Relaxed structures: I41/amd TiO2(112) on F-43m GaAs(110)

3 cells of TiO2(112) on 4 of GaAs(110), with [11-1] along [001]; the film is strained by +3.5% and −0.5% in the plane and −1.5% along its normal. The learned potential PET-MAD placed the film on the substrate, for up to three pairs of terminations. DFT then relaxed up to 6 Å on each side of the interface, with the rest of the substrate held and the rest of the film rigid, and the same atoms of each slab alone.

The strained slab of I41/amd TiO2(112) alone (96 O and 48 Ti atoms), relaxed in r2SCAN+rVV10:
144
Lattice="0 5.6497 0 -15.9798 0 0 0 0 32" pbc="T T F"
O -12.536 2.448 7.055
O -7.209 2.448 7.055
O -1.882 2.448 7.055
O -11.365 5.273 7.055
O -6.038 5.273 7.055
O -0.712 5.273 7.055
Ti -11.526 1.16 8.007
Ti -6.199 1.161 8.007
Ti -0.873 1.16 8.007
Ti -12.374 3.985 8.007
Ti -7.047 3.986 8.007
Ti -1.721 3.985 8.007
O -12.715 0.296 8.991
O -7.389 0.296 8.99
O -2.062 0.296 8.99
O -11.184 3.121 8.99
O -5.857 3.121 8.99
O -0.531 3.121 8.991
O -15.32 0.974 9.277
O -9.993 0.974 9.277
O -4.667 0.974 9.277
O -13.907 3.799 9.277
O -8.58 3.799 9.277
O -3.254 3.799 9.277
Ti -15.175 2.673 10.274
Ti -9.848 2.673 10.274
Ti -4.522 2.673 10.274
Ti -14.052 5.499 10.272
Ti -8.725 5.498 10.272
Ti -3.399 5.498 10.272
O -13.906 1.637 11.203
O -8.579 1.637 11.203
O -3.253 1.637 11.203
O -15.32 4.462 11.204
O -9.994 4.462 11.204
O -4.667 4.462 11.204
O -11.227 2.369 11.628
O -5.9 2.369 11.628
O -0.574 2.369 11.628
O -12.673 5.194 11.628
O -7.346 5.194 11.628
O -2.02 5.194 11.628
Ti -12.579 1.306 12.556
Ti -7.253 1.306 12.556
Ti -1.926 1.306 12.556
Ti -11.322 4.133 12.553
Ti -5.995 4.133 12.553
Ti -0.668 4.133 12.553
O -11.245 0.253 13.489
O -5.918 0.253 13.489
O -0.592 0.253 13.489
O -12.656 3.079 13.487
O -7.329 3.079 13.487
O -2.003 3.079 13.487
O -13.911 1.003 13.917
O -8.585 1.003 13.917
O -3.258 1.003 13.917
O -15.318 3.827 13.919
O -9.991 3.827 13.919
O -4.665 3.827 13.919
Ti -13.985 2.775 14.851
Ti -8.658 2.775 14.851
Ti -3.332 2.775 14.851
Ti -15.243 5.598 14.854
Ti -9.916 5.598 14.854
Ti -4.59 5.598 14.854
O -15.319 1.721 15.785
O -9.993 1.721 15.785
O -4.666 1.721 15.785
O -13.908 4.545 15.787
O -8.581 4.545 15.787
O -3.255 4.545 15.787
O -12.655 2.469 16.217
O -7.328 2.469 16.217
O -2.001 2.469 16.217
O -11.248 5.295 16.215
O -5.921 5.295 16.215
O -0.595 5.295 16.215
Ti -11.322 1.417 17.148
Ti -5.995 1.417 17.148
Ti -0.668 1.417 17.148
Ti -12.579 4.24 17.151
Ti -7.253 4.24 17.151
Ti -1.926 4.24 17.151
O -12.656 0.363 18.082
O -7.329 0.363 18.082
O -2.003 0.363 18.082
O -11.245 3.187 18.084
O -5.918 3.187 18.084
O -0.592 3.187 18.084
O -15.318 1.111 18.514
O -9.991 1.111 18.514
O -4.665 1.111 18.514
O -13.911 3.937 18.512
O -8.585 3.937 18.512
O -3.258 3.937 18.512
Ti -13.985 0.058 19.446
Ti -8.658 0.058 19.446
Ti -3.332 0.058 19.446
Ti -15.243 2.882 19.449
Ti -9.916 2.882 19.449
Ti -4.59 2.882 19.449
O -13.889 1.813 20.371
O -8.562 1.813 20.371
O -3.236 1.813 20.371
O -15.337 4.637 20.37
O -10.01 4.637 20.37
O -4.684 4.637 20.37
O -11.234 2.547 20.797
O -5.907 2.547 20.797
O -0.58 2.547 20.797
O -12.666 5.373 20.797
O -7.34 5.373 20.797
O -2.013 5.373 20.797
Ti -12.493 1.501 21.722
Ti -7.167 1.501 21.722
Ti -1.84 1.501 21.722
Ti -11.409 4.326 21.722
Ti -6.082 4.326 21.722
Ti -0.756 4.326 21.722
O -11.215 0.393 22.693
O -5.888 0.393 22.693
O -0.561 0.393 22.693
O -12.685 3.22 22.691
O -7.358 3.22 22.691
O -2.032 3.22 22.691
O -13.808 1.068 23.037
O -8.481 1.068 23.037
O -3.155 1.068 23.037
O -15.416 3.893 23.034
O -10.089 3.893 23.034
O -4.763 3.893 23.034
Ti -15.018 0.177 23.978
Ti -9.691 0.177 23.978
Ti -4.365 0.177 23.978
Ti -14.211 3.003 23.979
Ti -8.885 3.003 23.979
Ti -3.558 3.003 23.979
O -15.217 1.709 24.939
O -9.891 1.709 24.939
O -4.564 1.709 24.939
O -14.012 4.535 24.94
O -8.685 4.535 24.94
O -3.359 4.535 24.94
